Relaxed structures from a DFT study of Cl on O's site in amorphous In-Zn oxide (In:Zn = 2:1)

They can include metastable forms and reference structures, such as a clean host or a free molecule. Learned potentials proposed many of the starting structures, and made any amorphous part.

A periodic cell (ClIn48O95Zn24, charge +1), relaxed in r2SCAN:
168
Lattice="13.0295 0 0 0 13.0295 0 0 0 13.0295" pbc="T T T"
In 9.025 6.272 0.123
O 0.169 2.04 0.226
O 0.294 11.908 0.152
O 11.006 5.336 0.326
O 9.407 2.781 0.365
O 6.796 6.202 0.465
Cl 10.277 12.815 0.452
O 0.437 6.689 0.591
In 7.744 1.563 0.727
In 2.205 2.197 0.774
Zn 1.74 5.236 0.776
O 10.15 7.966 0.814
O 3.233 6.552 0.927
O 4.313 1.926 1.038
O 8.148 9.786 0.981
Zn 2.076 11.868 1.023
O 5.378 10.285 1.113
In 12.284 10.365 1.106
In 6.518 8.342 1.229
Zn 4.853 0.024 1.318
In 1.783 8.237 1.421
In 12.594 0.536 1.6
In 7.002 4.443 1.596
O 6.895 12.716 1.581
In 10.727 3.718 1.687
In 11.713 6.819 1.782
O 1.669 0.538 2.01
O 2.244 3.899 2.017
O 8.929 5.109 2.135
O 2.273 10.287 2.222
O 12.806 8.737 2.261
O 6.815 2.454 2.45
Zn 9.294 9.013 2.478
O 12.077 11.726 2.635
O 11.581 2.046 2.652
Zn 4.787 2.806 2.695
O 5.365 4.754 2.871
O 11.838 5.018 2.943
In 3.935 6.366 2.858
O 7.804 7.815 2.942
O 5.071 8.137 2.981
In 4.398 10.329 2.957
O 4.333 12.459 3.057
O 2.126 7.357 3.375
O 10.542 7.697 3.445
In 7.601 11.831 3.438
O 9.046 0.396 3.472
Zn 2.776 0.397 3.658
Zn 10.537 11.933 3.734
Zn 2.3 3.772 3.928
In 9.032 6.244 3.927
O 9.254 10.485 3.914
O 3.445 2.228 3.984
Zn 1.614 10.8 4.038
O 6.221 10.435 4.206
In 12.22 8.588 4.349
In 10.522 1.728 4.409
In 7.42 1.805 4.365
O 8.958 3.132 4.588
In 6.527 8.332 4.579
O 3.58 5.388 4.713
O 3.544 10.519 4.884
O 1.535 12.553 4.877
In 12.152 4.733 4.965
In 5.597 4.923 5.091
O 7.171 6.263 5.064
In 1.772 6.436 5.228
O 6.905 12.971 5.171
O 11.334 12.997 5.163
O 12.745 6.77 5.295
O 0.789 9.549 5.264
O 5.918 2.912 5.402
O 1.237 4.334 5.444
Zn 5.212 11.769 5.496
O 10.211 5.655 5.6
Zn 0.066 0.456 5.694
Zn 4.262 1.908 5.686
O 11.461 3.003 5.816
Zn 9.309 9.78 5.871
O 11.134 9.126 6.106
O 4.099 0.119 6.296
O 7.786 8.584 6.266
In 3.057 9.15 6.274
In 9.546 3.782 6.534
Zn 2.436 12.289 6.646
O 4.969 8.319 6.668
O 1.018 1.657 6.866
In 11.268 7.034 7.021
O 2.325 7.339 7.034
Zn 10.679 12.563 7.035
O 9.396 1.029 7.14
O 7.708 4.364 7.179
O 5.424 5.489 7.186
In 12.922 10.058 7.214
O 9.207 11.214 7.242
In 7.625 12.831 7.229
In 7.523 6.437 7.3
Zn 6.422 9.492 7.339
In 1.921 3.498 7.385
O 2.034 10.504 7.446
O 5.927 11.371 7.422
O 12.566 12.138 7.42
O 3.887 2.735 7.484
O 12.69 5.412 7.737
In 5.968 3.422 7.762
O 6.399 1.369 7.962
O 9.447 6.86 8.019
In 4.12 6.753 8.127
Zn 4.345 0.808 8.165
O 12.659 8.193 8.165
O 10.086 3.759 8.511
Zn 1.001 6.63 8.532
In 0.521 0.638 8.641
O 2.658 5.218 8.682
O 2.514 12.925 8.717
Zn 9.986 1.812 8.794
In 12.065 3.852 8.908
O 7.08 9.566 9.168
O 11.906 1.714 9.348
In 9.043 10.618 9.315
Zn 2.145 10.841 9.319
O 1.156 3.096 9.433
O 7.761 12.443 9.418
O 6.961 6.505 9.573
In 5.745 11.384 9.599
O 0.343 10.346 9.827
O 6.066 3.289 9.878
O 4.176 7.829 9.9
O 4.982 0.338 10.03
In 9.278 6.881 10.05
O 10.137 9.023 10
O 10.783 12.091 10.04
In 6.86 1.372 10.112
In 12.262 8.569 10.252
O 3.634 10.975 10.419
O 8.986 1.906 10.476
In 2.727 4.165 10.528
O 0.933 7.125 10.469
In 6.32 8.295 10.656
O 0.845 0.292 10.803
O 11.233 6.831 10.846
In 3.081 0.107 10.946
O 11.704 3.854 11.04
In 6.716 4.841 11.031
Zn 2.563 7.979 10.97
In 0.108 2.299 11.233
In 12.495 11.678 11.186
In 9.28 12.972 11.15
O 8.775 5.106 11.357
Zn 9.793 3.424 11.522
O 6 10.477 11.46
O 8.703 10.986 11.548
O 3.07 2.227 11.642
O 4.513 4.826 11.589
O 8.247 7.812 11.703
In 12.59 5.679 11.853
O 1.304 4.437 12.039
O 7.314 0.404 12.063
In 9.647 9.299 12.244
O 11.724 9.846 12.207
Zn 4.802 2.902 12.399
In 4.127 10.168 12.393
O 5.274 8.148 12.481
O 2.366 9.052 12.565
Zn 4.649 6.379 12.676
O 6.644 3.342 12.787
O 3.595 12.29 12.904
In 7.133 11.345 12.983

A periodic cell (ClIn48O95Zn24, charge +1), relaxed in HSE06:
168
Lattice="13.0295 0 0 0 13.0295 0 0 0 13.0295" pbc="T T T"
In 9.012 6.278 0.114
O 0.195 2.018 0.184
O 0.292 11.904 0.15
O 10.99 5.341 0.319
O 9.385 2.798 0.376
Cl 10.269 12.862 0.434
O 6.82 6.219 0.494
O 0.427 6.692 0.596
In 7.73 1.577 0.718
In 2.204 2.19 0.771
Zn 1.739 5.24 0.782
O 10.132 7.957 0.804
O 3.245 6.542 0.943
O 4.305 1.927 1.035
O 8.134 9.775 0.969
Zn 2.072 11.863 1.035
O 5.366 10.268 1.121
In 12.288 10.375 1.109
In 6.517 8.346 1.226
Zn 4.844 0.017 1.317
In 1.778 8.229 1.431
In 12.589 0.55 1.57
In 7.003 4.45 1.601
O 6.897 12.709 1.576
In 10.703 3.738 1.686
In 11.7 6.826 1.761
O 1.653 0.544 2.004
O 2.217 3.88 2.012
O 8.92 5.107 2.15
O 2.282 10.274 2.231
O 12.8 8.746 2.252
O 6.821 2.455 2.448
Zn 9.287 9.018 2.472
O 11.563 2.057 2.613
O 12.036 11.76 2.589
Zn 4.789 2.811 2.689
O 5.371 4.759 2.87
O 11.821 5.033 2.931
In 3.95 6.38 2.865
O 7.811 7.816 2.942
O 5.091 8.134 2.999
In 4.401 10.324 2.962
O 4.308 12.439 3.046
O 2.129 7.338 3.369
O 10.545 7.692 3.427
In 7.6 11.845 3.442
O 9.039 0.402 3.475
Zn 2.765 0.403 3.65
Zn 10.524 11.954 3.721
Zn 2.312 3.771 3.928
In 9.036 6.253 3.921
O 9.243 10.498 3.907
O 3.453 2.225 3.989
Zn 1.648 10.771 4.064
O 6.227 10.442 4.199
In 12.215 8.557 4.34
In 10.534 1.738 4.379
In 7.425 1.805 4.36
O 8.962 3.104 4.604
In 6.566 8.347 4.558
O 3.596 5.399 4.704
In 12.16 4.749 4.941
O 3.559 10.463 4.898
O 1.548 12.54 4.884
In 5.603 4.929 5.094
O 7.171 6.27 5.062
In 1.784 6.434 5.226
O 0.75 9.547 5.247
O 6.919 12.979 5.175
O 11.332 13.017 5.155
O 12.758 6.76 5.295
O 5.931 2.924 5.39
O 1.25 4.341 5.456
Zn 5.23 11.762 5.51
O 10.213 5.668 5.587
Zn 0.073 0.44 5.69
Zn 4.288 1.899 5.682
O 11.462 3.026 5.764
Zn 9.306 9.777 5.876
O 11.122 9.095 6.085
O 4.109 0.11 6.296
O 7.767 8.586 6.262
In 3.095 9.147 6.338
In 9.562 3.798 6.513
Zn 2.444 12.287 6.653
O 4.957 8.316 6.778
O 1.001 1.655 6.884
In 11.261 7.033 7.027
O 2.334 7.328 7.023
Zn 10.671 12.549 7.019
O 9.392 0.997 7.167
O 7.721 4.361 7.165
O 5.433 5.48 7.189
In 12.917 10.046 7.165
In 7.628 12.826 7.241
In 7.524 6.419 7.302
O 9.201 11.196 7.263
In 1.937 3.475 7.392
Zn 6.432 9.488 7.37
O 2.019 10.492 7.445
O 5.941 11.373 7.443
O 12.561 12.111 7.417
O 3.9 2.732 7.473
In 5.989 3.414 7.752
O 12.653 5.439 7.766
O 6.406 1.366 7.962
O 9.438 6.859 8.024
In 4.122 6.729 8.146
Zn 4.35 0.808 8.162
O 12.64 8.221 8.153
O 10.112 3.74 8.473
Zn 0.994 6.639 8.523
In 0.507 0.614 8.636
O 2.665 5.2 8.681
O 2.503 12.921 8.71
Zn 9.995 1.811 8.799
In 12.068 3.859 8.915
O 7.077 9.575 9.202
O 11.926 1.718 9.348
In 9.041 10.626 9.335
Zn 2.128 10.856 9.32
O 1.151 3.119 9.434
O 7.755 12.44 9.431
O 6.961 6.501 9.575
In 5.747 11.389 9.618
O 6.105 3.283 9.861
O 4.174 7.791 9.92
O 0.355 10.335 9.893
O 4.979 0.339 10.027
O 10.137 9.035 10.006
In 6.865 1.364 10.105
In 9.286 6.891 10.051
O 10.78 12.095 10.072
In 12.257 8.574 10.237
O 0.924 7.145 10.45
O 3.633 10.979 10.417
O 8.986 1.897 10.478
In 2.713 4.175 10.535
In 6.318 8.281 10.655
O 0.848 0.279 10.787
O 11.239 6.84 10.84
In 3.082 0.105 10.945
O 11.713 3.852 11.037
In 6.721 4.833 11.012
Zn 2.55 7.982 10.977
In 0.105 2.284 11.205
In 12.488 11.672 11.202
In 9.272 12.975 11.16
O 8.766 5.114 11.354
Zn 9.787 3.426 11.53
O 5.992 10.497 11.477
O 3.06 2.231 11.638
O 4.521 4.83 11.57
O 8.703 10.993 11.564
O 8.256 7.812 11.686
In 12.58 5.683 11.853
O 1.305 4.482 12.03
O 7.309 0.417 12.065
In 9.641 9.299 12.241
O 11.697 9.861 12.235
Zn 4.79 2.92 12.404
In 4.131 10.172 12.394
O 5.298 8.142 12.475
O 2.399 9.035 12.591
Zn 4.649 6.379 12.679
O 6.633 3.366 12.798
O 3.582 12.284 12.898
In 7.136 11.344 12.987

A periodic cell (ClIn48O95Zn24, charge -1), relaxed in r2SCAN:
168
Lattice="13.0295 0 0 0 13.0295 0 0 0 13.0295" pbc="T T T"
In 9.033 6.322 0.077
O 0.216 2.034 0.263
O 9.533 2.623 0.306
O 11.004 5.333 0.304
O 6.809 6.271 0.445
O 0.367 11.918 0.357
In 7.731 1.614 0.637
O 0.426 6.699 0.56
Zn 1.721 5.242 0.748
In 2.271 2.206 0.785
O 10.143 8.011 0.778
O 8.133 9.833 0.815
O 3.231 6.55 0.878
O 4.376 1.938 1.021
O 5.348 10.28 1.126
Zn 2.191 11.899 1.12
Cl 10.255 12.27 1.089
In 6.506 8.416 1.174
In 12.215 10.397 1.194
Zn 4.971 0.024 1.266
In 1.766 8.256 1.385
In 6.986 4.514 1.595
O 6.988 12.713 1.573
In 12.668 0.531 1.695
In 10.724 3.68 1.666
In 11.693 6.806 1.746
O 2.251 3.929 2.008
O 1.731 0.593 2.07
O 8.941 5.102 2.081
O 12.773 8.704 2.25
O 2.244 10.267 2.244
O 6.86 2.491 2.409
Zn 9.282 9.003 2.391
O 11.569 1.999 2.689
Zn 4.84 2.786 2.689
In 3.904 6.346 2.82
O 5.349 4.761 2.86
O 11.823 4.989 2.924
O 7.794 7.826 2.874
O 12.433 11.587 2.937
O 5.03 8.114 2.959
In 4.346 10.324 2.964
O 4.319 12.456 2.969
O 2.08 7.308 3.33
O 10.519 7.638 3.417
In 7.63 11.82 3.415
O 9.037 0.393 3.602
Zn 2.84 0.39 3.727
O 9.311 10.455 3.815
Zn 10.646 11.877 3.767
Zn 2.303 3.759 3.92
In 9.038 6.183 3.916
Zn 1.195 10.956 3.863
O 3.486 2.252 3.978
O 6.252 10.397 4.134
In 7.464 1.817 4.329
In 12.19 8.545 4.324
In 10.503 1.686 4.481
O 8.99 3.196 4.515
In 6.508 8.302 4.516
O 3.565 5.384 4.7
O 3.568 10.598 4.898
O 1.522 12.588 4.889
In 12.101 4.709 4.955
O 7.173 6.232 5.004
In 5.577 4.928 5.092
O 6.778 12.991 5.065
In 1.743 6.405 5.195
O 0.774 9.557 5.191
O 11.326 12.952 5.235
O 12.717 6.747 5.301
O 5.969 2.937 5.375
O 1.208 4.321 5.424
Zn 5.157 11.776 5.439
O 10.188 5.616 5.63
Zn 4.324 1.952 5.686
Zn 0.062 0.449 5.772
O 11.462 2.986 5.845
Zn 9.266 9.747 5.778
In 2.995 9.14 6.141
O 11.104 9.105 6.066
O 4.04 0.171 6.233
O 7.757 8.518 6.228
In 9.494 3.647 6.558
O 4.92 8.282 6.557
Zn 2.452 12.188 6.603
O 9.245 1.181 6.891
O 0.911 1.736 6.939
In 11.268 7.026 7.025
O 2.271 7.343 6.982
O 8.999 11.217 7.009
In 12.915 10.06 7.13
Zn 10.585 12.513 7.08
In 7.524 12.855 7.103
O 7.723 4.396 7.217
O 5.427 5.493 7.184
Zn 6.372 9.485 7.243
In 7.542 6.458 7.267
O 5.776 11.315 7.315
In 1.914 3.517 7.397
O 2.022 10.409 7.444
O 12.642 12.12 7.385
O 3.887 2.786 7.474
In 5.994 3.43 7.806
O 12.634 5.421 7.803
O 6.345 1.384 7.902
O 9.46 6.874 8.024
Zn 4.316 0.82 8.111
In 4.088 6.787 8.055
O 12.628 8.257 8.184
O 10.065 3.53 8.535
Zn 0.967 6.659 8.544
O 2.499 12.85 8.619
In 0.549 0.593 8.673
Zn 9.954 1.557 8.736
O 2.638 5.262 8.669
In 12.044 3.752 8.866
O 7.032 9.547 9.08
O 10.281 12.465 9.066
In 8.919 10.789 9.217
O 7.481 12.377 9.25
Zn 2.129 10.879 9.293
O 1.178 3.128 9.448
O 11.964 1.649 9.463
In 5.62 11.348 9.501
O 6.987 6.518 9.557
O 4.163 7.855 9.835
O 4.927 0.359 9.942
O 6.207 3.208 9.907
In 9.282 6.992 10.036
O 10.101 9.212 9.971
O 0.361 10.475 9.977
In 6.948 1.224 10.119
In 12.246 8.707 10.277
O 3.636 10.952 10.411
In 2.749 4.196 10.524
O 0.912 7.196 10.461
O 9.071 1.701 10.583
In 6.31 8.314 10.601
O 1.046 0.372 10.86
O 11.206 6.974 10.888
Zn 2.569 8.034 10.935
In 3.16 0.144 10.981
O 11.714 3.891 11.004
In 6.763 4.847 10.984
In 10.224 13.025 11.113
In 0.148 2.346 11.268
O 8.822 5.121 11.331
Zn 9.797 3.379 11.439
O 6.07 10.509 11.412
In 12.66 11.822 11.402
O 4.566 4.86 11.514
O 8.933 11.327 11.489
O 3.138 2.298 11.66
O 8.259 7.892 11.662
In 12.571 5.732 11.795
O 1.286 4.467 12.006
O 6.858 0.527 12.137
In 9.636 9.436 12.19
O 11.751 9.878 12.257
Zn 4.903 2.873 12.35
O 5.265 8.17 12.416
In 4.182 10.188 12.381
Zn 4.664 6.392 12.639
O 2.398 9.075 12.551
O 6.7 3.45 12.787
In 7.247 11.513 12.821
O 3.634 12.3 12.908

A periodic cell (ClIn48O95Zn24, charge -1), relaxed in HSE06:
168
Lattice="13.0295 0 0 0 13.0295 0 0 0 13.0295" pbc="T T T"
In 9.017 6.332 0.071
O 0.244 2.008 0.217
O 9.506 2.645 0.324
O 10.988 5.346 0.299
O 0.376 11.91 0.355
O 6.821 6.288 0.473
In 7.715 1.633 0.639
O 0.418 6.704 0.568
In 2.268 2.203 0.789
Zn 1.729 5.254 0.754
O 10.125 8.006 0.773
O 8.123 9.84 0.793
O 3.253 6.542 0.897
O 4.366 1.937 1.026
Zn 2.198 11.893 1.144
Cl 10.266 12.283 1.076
In 6.505 8.434 1.171
O 5.304 10.23 1.158
In 12.224 10.402 1.189
Zn 4.961 0.013 1.274
In 1.76 8.25 1.399
In 6.985 4.523 1.601
O 6.978 12.702 1.561
In 12.668 0.534 1.656
In 10.703 3.705 1.66
In 11.68 6.817 1.729
O 2.226 3.913 2.004
O 1.713 0.6 2.065
O 8.929 5.106 2.094
O 12.759 8.709 2.247
O 2.233 10.252 2.263
O 6.86 2.492 2.409
Zn 9.276 9.011 2.381
O 11.56 2.004 2.628
Zn 4.837 2.796 2.689
In 3.916 6.361 2.835
O 5.354 4.767 2.859
O 11.802 5.003 2.913
O 7.792 7.84 2.864
O 12.42 11.602 2.912
O 5.035 8.107 3.015
In 4.329 10.309 2.991
O 4.275 12.428 2.955
O 2.071 7.278 3.321
O 10.516 7.633 3.405
In 7.625 11.829 3.41
O 9.027 0.398 3.583
Zn 2.825 0.397 3.726
Zn 10.638 11.889 3.747
O 9.299 10.467 3.809
Zn 2.312 3.762 3.921
In 9.044 6.19 3.912
Zn 1.157 10.952 3.862
O 3.489 2.25 3.984
O 6.258 10.406 4.132
In 7.465 1.812 4.325
In 12.179 8.516 4.322
In 10.513 1.692 4.416
O 8.989 3.166 4.514
In 6.546 8.319 4.5
O 3.58 5.393 4.698
In 12.105 4.722 4.935
O 3.589 10.555 4.935
O 1.513 12.581 4.891
O 7.179 6.236 4.994
In 5.586 4.935 5.092
O 6.795 12.994 5.068
In 1.75 6.403 5.194
O 0.73 9.559 5.178
O 11.313 12.979 5.215
O 12.724 6.737 5.304
O 5.977 2.947 5.357
O 1.219 4.33 5.434
Zn 5.173 11.761 5.459
O 10.191 5.617 5.618
Zn 4.344 1.944 5.683
Zn 0.054 0.451 5.771
O 11.462 2.99 5.769
Zn 9.259 9.746 5.786
O 11.087 9.073 6.053
O 4.048 0.16 6.221
O 7.736 8.513 6.231
In 3.032 9.133 6.211
In 9.513 3.632 6.532
Zn 2.457 12.173 6.589
O 4.907 8.278 6.673
O 9.229 1.169 6.911
O 0.884 1.748 6.958
In 11.261 7.021 7.03
O 2.281 7.326 6.974
O 8.984 11.209 7.023
In 12.904 10.052 7.096
Zn 10.561 12.524 7.064
In 7.519 12.852 7.116
O 7.741 4.381 7.191
O 5.445 5.482 7.186
In 7.552 6.434 7.262
Zn 6.377 9.479 7.282
O 5.788 11.318 7.342
In 1.928 3.499 7.406
O 1.997 10.393 7.447
O 12.624 12.102 7.374
O 3.895 2.784 7.461
In 6.018 3.417 7.789
O 12.61 5.439 7.83
O 6.337 1.377 7.899
O 9.453 6.875 8.027
Zn 4.31 0.814 8.106
In 4.095 6.758 8.077
O 12.606 8.279 8.174
O 10.106 3.52 8.489
Zn 0.959 6.67 8.538
O 2.486 12.841 8.583
In 0.538 0.566 8.658
Zn 9.953 1.564 8.741
O 2.651 5.243 8.671
In 12.056 3.763 8.886
O 7.029 9.564 9.122
O 10.27 12.467 9.06
In 8.922 10.8 9.225
Zn 2.12 10.898 9.293
O 7.476 12.383 9.263
O 11.99 1.65 9.466
O 1.177 3.156 9.456
In 5.624 11.357 9.526
O 6.993 6.512 9.56
O 4.918 0.365 9.948
O 6.259 3.208 9.88
O 4.166 7.817 9.855
In 9.294 7 10.035
O 10.101 9.221 9.973
O 0.372 10.469 10.025
In 6.953 1.224 10.12
In 12.243 8.717 10.267
O 0.906 7.219 10.446
O 3.64 10.955 10.411
In 2.741 4.211 10.535
O 9.09 1.695 10.587
In 6.312 8.299 10.597
O 1.072 0.356 10.834
O 11.218 6.977 10.872
Zn 2.563 8.034 10.947
In 3.17 0.142 10.999
O 11.728 3.887 11.012
In 6.77 4.838 10.967
In 10.245 13.019 11.094
In 0.157 2.324 11.238
O 8.814 5.126 11.337
O 6.063 10.542 11.442
In 12.666 11.828 11.413
Zn 9.8 3.381 11.458
O 4.578 4.862 11.504
O 8.949 11.332 11.486
O 8.273 7.891 11.647
O 3.126 2.31 11.668
In 12.566 5.739 11.798
O 1.293 4.517 12.001
O 6.888 0.545 12.135
In 9.637 9.438 12.184
O 11.735 9.878 12.275
Zn 4.884 2.901 12.371
O 5.294 8.168 12.406
In 4.19 10.186 12.389
O 2.43 9.055 12.58
Zn 4.686 6.39 12.655
O 6.688 3.471 12.799
In 7.277 11.535 12.803
O 3.629 12.29 12.909
